Relaxed structures: F-43m ZnS(110) on R-3m KTbS2(10-14)

7 cells of ZnS(110) on 4 of KTbS2(10-14), with [1-1-1] along [3-2-1-1]; the film is strained by +2.9% and −5.0% in the plane and +0.9% along its normal. The learned potential PET-MAD placed the film on the substrate, for up to three pairs of terminations. DFT then relaxed up to 6 Å on each side of the interface, with the rest of the substrate held and the rest of the film rigid, and the same atoms of each slab alone.

The interface (28 K, 126 S, 28 Tb and 70 Zn atoms), relaxed in r2SCAN+rVV10:
252
Lattice="4.0382 8.6423 0 -12.1148 8.6423 0 0 0 51.2" pbc="T T F"
K -8.071 5.933 6.511
K -4.033 5.933 6.511
K 0.005 5.933 6.511
S -10.093 8.427 6.505
S -6.055 8.427 6.505
S -2.017 8.427 6.505
S 2.022 8.427 6.505
K -8.071 14.575 6.511
Tb 0 1.52 6.886
S -2.018 3.438 6.855
Tb -8.077 10.163 6.886
Tb -4.038 10.163 6.886
Tb 0 10.163 6.886
S -10.094 12.08 6.855
S -6.056 12.08 6.855
S -2.018 12.08 6.855
S 0 1.644 9.529
S -8.076 10.286 9.529
S -4.038 10.286 9.529
S 0 10.286 9.529
Tb -2.02 3.558 9.602
K -10.094 7.817 9.603
K -6.056 7.817 9.603
K -2.018 7.817 9.603
K 2.021 7.817 9.603
Tb -10.096 12.2 9.602
Tb -6.058 12.2 9.602
Tb -2.02 12.2 9.602
S -4.039 5.407 9.782
S -0.001 5.407 9.782
S -8.077 14.05 9.782
S -4.039 14.05 9.782
S -2.019 3.533 12.377
S -10.096 12.175 12.377
S -6.057 12.175 12.377
S -2.019 12.175 12.377
K 0 1.095 12.555
Tb -4.038 5.416 12.555
Tb 0 5.416 12.555
K -8.076 9.737 12.555
K -4.038 9.737 12.555
K 0 9.737 12.555
Tb -8.077 14.058 12.555
Tb -4.038 14.058 12.555
S -10.096 7.299 12.733
S -6.057 7.299 12.733
S -2.019 7.299 12.733
S 2.019 7.299 12.733
S -4.038 5.42 15.321
S 0 5.42 15.321
S -8.077 14.062 15.321
S -4.038 14.062 15.321
K -2.019 2.982 15.499
Tb -10.096 7.303 15.499
Tb -6.057 7.303 15.499
Tb -2.019 7.303 15.499
Tb 2.019 7.303 15.499
K -10.096 11.624 15.499
K -6.057 11.624 15.499
K -2.019 11.624 15.499
S 0 0.543 15.677
S -8.076 9.186 15.677
S -4.038 9.186 15.677
S 0 9.186 15.677
S -10.096 7.307 18.266
S -6.057 7.307 18.266
S -2.019 7.307 18.266
S 2.019 7.307 18.266
Tb 0 0.547 18.444
K -4.038 4.868 18.444
K 0 4.868 18.444
Tb -8.077 9.19 18.444
Tb -4.038 9.19 18.444
Tb 0 9.19 18.444
K -8.077 13.511 18.444
K -4.038 13.511 18.444
S -2.019 2.43 18.622
S -10.096 11.073 18.622
S -6.057 11.073 18.622
S -2.019 11.073 18.622
S -0.003 0.55 21.214
K 2.048 6.779 21.22
S -8.081 9.15 21.223
S -4.026 9.158 21.227
S 0.019 9.202 21.221
Tb -2.012 2.423 21.415
S -0.009 4.34 21.445
K -1.997 6.794 21.444
Tb -10.093 11.026 21.351
Tb -6.053 11.019 21.394
S -8.056 12.92 21.405
K -6.057 15.382 21.376
K -6.094 6.739 21.505
Tb -2.002 11.048 21.455
S -4.016 12.905 21.631
S -4.036 4.347 21.702
Tb -8.113 13.07 24.035
Tb 0.142 4.476 24.071
S 2.084 6.288 24.107
S -6.192 11.029 24.127
S -10.118 11.183 24.054
S -1.869 2.543 24.165
S -1.963 11.019 24.237
Tb -3.987 4.237 24.44
K -4.144 8.627 24.377
Tb -4.175 12.834 24.369
S -6.074 14.715 24.386
K -12.059 8.69 24.512
K 0.13 8.693 24.466
K -8.229 8.636 24.558
S -1.892 6.253 24.673
S -6.086 5.96 25.025
Zn -2.142 6.441 27.008
S -3.131 4.309 27.234
Zn -6.905 5.553 27.188
S 1.619 9.198 27.213
S -4.01 12.079 27.197
S 2.159 5.487 27.289
S -3.563 8.234 27.291
S -9.272 10.541 27.305
S -8.679 7.02 27.352
Zn -2.706 10.288 27.572
Zn -1.706 2.634 27.658
Zn 2.939 7.499 27.858
Zn -8.531 12.544 27.928
Zn -7.857 8.959 28.019
S -0.743 6.829 29.048
Zn -5.191 11.623 29.146
S -0.112 3.141 29.219
Zn 0.912 5.257 29.221
S -5.765 5.764 29.222
Zn 0.357 8.885 29.162
Zn -10.557 10.211 29.194
S -1.173 10.61 29.241
Zn -5.819 15.211 29.225
Zn -4.217 4.09 29.253
Zn -4.637 7.793 29.255
S -6.895 13.133 29.332
S -7.542 16.748 29.293
S -6.202 9.502 29.386
Zn -7.019 5.34 31.132
S 2.231 5.657 31.135
Zn -1.825 6.518 31.105
S 1.644 9.337 31.114
S -9.288 10.621 31.14
Zn -1.322 2.778 31.19
S -2.913 4.435 31.153
S -8.659 6.952 31.186
Zn 3.296 7.745 31.212
S -3.437 8.151 31.203
Zn -7.614 9.041 31.193
Zn -2.428 10.244 31.17
S -4.027 11.896 31.156
Zn -8.224 12.704 31.205
S -0.02 3.215 33.077
Zn -4.165 4.071 33.078
Zn 1.027 5.306 33.078
S -5.789 5.684 33.077
S -0.597 6.919 33.077
Zn -4.742 7.775 33.078
Zn 0.45 9.01 33.078
S -6.366 9.388 33.077
Zn -10.511 10.244 33.078
S -1.174 10.623 33.077
Zn -5.319 11.479 33.078
S -6.943 13.092 33.077
Zn -5.895 15.183 33.078
S -7.52 16.796 33.077
Zn -1.28 2.837 34.994
S -2.904 4.45 34.994
Zn -7.049 5.306 34.994
S 2.288 5.684 34.994
Zn -1.857 6.54 34.994
S -8.673 6.919 34.994
Zn 3.335 7.775 34.994
S -3.481 8.153 34.994
Zn -7.626 9.01 34.994
S 1.711 9.388 34.994
Zn -2.434 10.244 34.994
S -9.25 10.623 34.994
S -4.058 11.857 34.994
Zn -8.203 12.714 34.994
S -0.02 3.215 36.911
Zn -4.165 4.071 36.911
Zn 1.027 5.306 36.911
S -5.789 5.684 36.911
S -0.597 6.919 36.911
Zn -4.742 7.775 36.911
Zn 0.45 9.01 36.911
S -6.366 9.388 36.911
Zn -10.511 10.244 36.911
S -1.174 10.623 36.911
Zn -5.319 11.479 36.911
S -6.943 13.092 36.911
Zn -5.895 15.183 36.911
S -7.52 16.796 36.911
Zn -1.28 2.837 38.828
S -2.904 4.45 38.827
Zn -7.049 5.306 38.828
S 2.288 5.684 38.827
Zn -1.857 6.54 38.828
S -8.673 6.919 38.827
Zn 3.335 7.775 38.828
S -3.481 8.153 38.827
Zn -7.626 9.01 38.828
S 1.711 9.388 38.827
Zn -2.434 10.244 38.828
S -9.25 10.623 38.827
S -4.058 11.857 38.827
Zn -8.203 12.714 38.828
Zn -4.172 4.066 40.714
Zn 1.02 5.3 40.714
Zn -4.749 7.77 40.714
Zn 0.443 9.004 40.714
Zn -10.518 10.239 40.714
Zn -5.326 11.473 40.714
Zn -5.903 15.177 40.714
S -0.037 3.212 40.763
S -5.806 5.682 40.763
S -0.614 6.916 40.763
S -6.383 9.386 40.763
S -1.191 10.62 40.763
S -6.96 13.089 40.763
S -7.537 16.793 40.763
S -2.904 4.459 42.632
S 2.288 5.693 42.632
S -8.673 6.928 42.632
S -3.481 8.163 42.632
S 1.711 9.397 42.632
S -9.25 10.632 42.632
S -4.058 11.866 42.632
Zn -1.268 2.854 42.743
Zn -7.037 5.324 42.743
Zn -1.845 6.558 42.743
Zn 3.347 7.793 42.743
Zn -7.614 9.027 42.743
Zn -2.422 10.262 42.743
Zn -8.191 12.731 42.743
Zn -4.529 3.961 44.132
Zn 0.663 5.196 44.132
Zn -5.106 7.665 44.132
Zn 0.086 8.899 44.132
Zn -10.875 10.134 44.132
Zn -5.683 11.369 44.132
Zn -6.26 15.072 44.132
S -0.108 3.176 44.711
S -5.877 5.646 44.711
S -0.685 6.88 44.711
S -6.454 9.349 44.711
S -1.262 10.584 44.711
S -7.031 13.053 44.711
S -7.608 16.757 44.711

The strained slab of F-43m ZnS(110) alone (70 S and 70 Zn atoms), relaxed in r2SCAN+rVV10:
140
Lattice="4.0382 8.6423 0 -12.1148 8.6423 0 0 0 30.72" pbc="T T F"
S -2.983 4.4 6.602
S 2.209 5.635 6.599
S -8.753 6.87 6.602
S -3.559 8.106 6.602
S 1.633 9.341 6.601
S -9.329 10.575 6.602
S -4.139 11.809 6.601
Zn -1.635 2.717 7.18
Zn -2.213 6.42 7.18
Zn 2.979 7.654 7.18
Zn -7.982 8.889 7.18
Zn -2.79 10.125 7.18
Zn -8.558 12.594 7.18
Zn -3.367 13.827 7.181
Zn -4.142 4.078 8.57
Zn 1.051 5.312 8.569
Zn -4.718 7.783 8.571
Zn 0.474 9.018 8.57
Zn -10.487 10.25 8.571
Zn -5.295 11.486 8.57
Zn -5.872 15.189 8.571
S -0.008 3.211 8.683
S -5.778 5.683 8.683
S -0.586 6.917 8.683
S -6.355 9.387 8.683
S -1.164 10.621 8.682
S -6.931 13.088 8.683
S -7.508 16.793 8.682
Zn -1.276 2.819 10.598
S -2.909 4.436 10.553
Zn -7.045 5.288 10.598
S 2.281 5.67 10.552
Zn -1.853 6.524 10.599
S -8.678 6.904 10.554
Zn 3.339 7.757 10.598
S -3.485 8.14 10.553
Zn -7.622 8.992 10.598
S 1.706 9.373 10.553
Zn -2.43 10.228 10.598
S -9.254 10.609 10.553
S -4.064 11.843 10.553
Zn -8.2 12.697 10.598
S -0.005 3.206 12.487
Zn -4.15 4.062 12.487
Zn 1.042 5.297 12.487
S -5.774 5.675 12.487
S -0.582 6.909 12.487
Zn -4.727 7.766 12.487
Zn 0.465 9 12.487
S -6.351 9.379 12.487
Zn -10.496 10.235 12.487
S -1.159 10.613 12.487
Zn -5.304 11.47 12.487
S -6.928 13.082 12.487
Zn -5.881 15.173 12.487
S -7.505 16.786 12.487
Zn -1.266 2.827 14.404
S -2.89 4.44 14.403
Zn -7.035 5.296 14.404
S 2.302 5.675 14.403
Zn -1.843 6.531 14.404
S -8.659 6.909 14.403
Zn 3.349 7.766 14.404
S -3.467 8.144 14.403
Zn -7.612 9 14.404
S 1.725 9.379 14.403
Zn -2.42 10.235 14.404
S -9.236 10.613 14.403
S -4.044 11.848 14.403
Zn -8.189 12.704 14.404
S -0.005 3.206 16.32
Zn -4.15 4.062 16.32
Zn 1.042 5.297 16.32
S -5.774 5.675 16.32
S -0.582 6.909 16.32
Zn -4.727 7.766 16.32
Zn 0.465 9 16.32
S -6.351 9.379 16.32
Zn -10.496 10.235 16.32
S -1.159 10.613 16.32
Zn -5.304 11.47 16.32
S -6.928 13.082 16.32
Zn -5.881 15.173 16.32
S -7.505 16.786 16.32
Zn -1.266 2.827 18.237
S -2.89 4.44 18.237
Zn -7.035 5.296 18.237
S 2.302 5.675 18.237
Zn -1.843 6.531 18.237
S -8.659 6.909 18.237
Zn 3.349 7.766 18.237
S -3.467 8.144 18.237
Zn -7.612 9 18.237
S 1.725 9.379 18.237
Zn -2.42 10.235 18.237
S -9.236 10.613 18.237
S -4.044 11.848 18.237
Zn -8.189 12.704 18.237
Zn -4.157 4.056 20.123
Zn 1.035 5.291 20.123
Zn -4.734 7.76 20.123
Zn 0.458 8.995 20.123
Zn -10.503 10.229 20.123
Zn -5.311 11.464 20.123
Zn -5.888 15.168 20.123
S -0.023 3.203 20.172
S -5.792 5.672 20.172
S -0.6 6.907 20.172
S -6.369 9.376 20.172
S -1.176 10.611 20.172
S -6.945 13.08 20.172
S -7.522 16.784 20.172
S -2.89 4.449 22.041
S 2.302 5.684 22.041
S -8.659 6.919 22.041
S -3.467 8.153 22.041
S 1.725 9.388 22.041
S -9.236 10.622 22.041
S -4.044 11.857 22.041
Zn -1.254 2.845 22.152
Zn -7.023 5.314 22.152
Zn -1.831 6.549 22.152
Zn 3.361 7.783 22.152
Zn -7.6 9.018 22.152
Zn -2.408 10.252 22.152
Zn -8.177 12.722 22.152
Zn -4.514 3.951 23.541
Zn 0.678 5.186 23.541
Zn -5.091 7.655 23.541
Zn 0.101 8.89 23.541
Zn -10.86 10.125 23.541
Zn -5.668 11.359 23.541
Zn -6.245 15.063 23.541
S -0.094 3.167 24.121
S -5.863 5.636 24.121
S -0.671 6.871 24.121
S -6.44 9.34 24.121
S -1.248 10.575 24.121
S -7.017 13.044 24.121
S -7.593 16.748 24.121
